Relaxed crystal structures

LiCu2AsS4 (I-42m), relaxed in HSE06:
{"group": "I-42m", "cell": {"a": 5.496, "c": 10.123}, "sites": [["Li", "2a", 0, 0, 0], ["Cu", "4d", 0, 0.5, 0.25], ["As", "2b", 0, 0, 0.5], ["S", "8i", 0.229, 0.229, 0.3731]]}
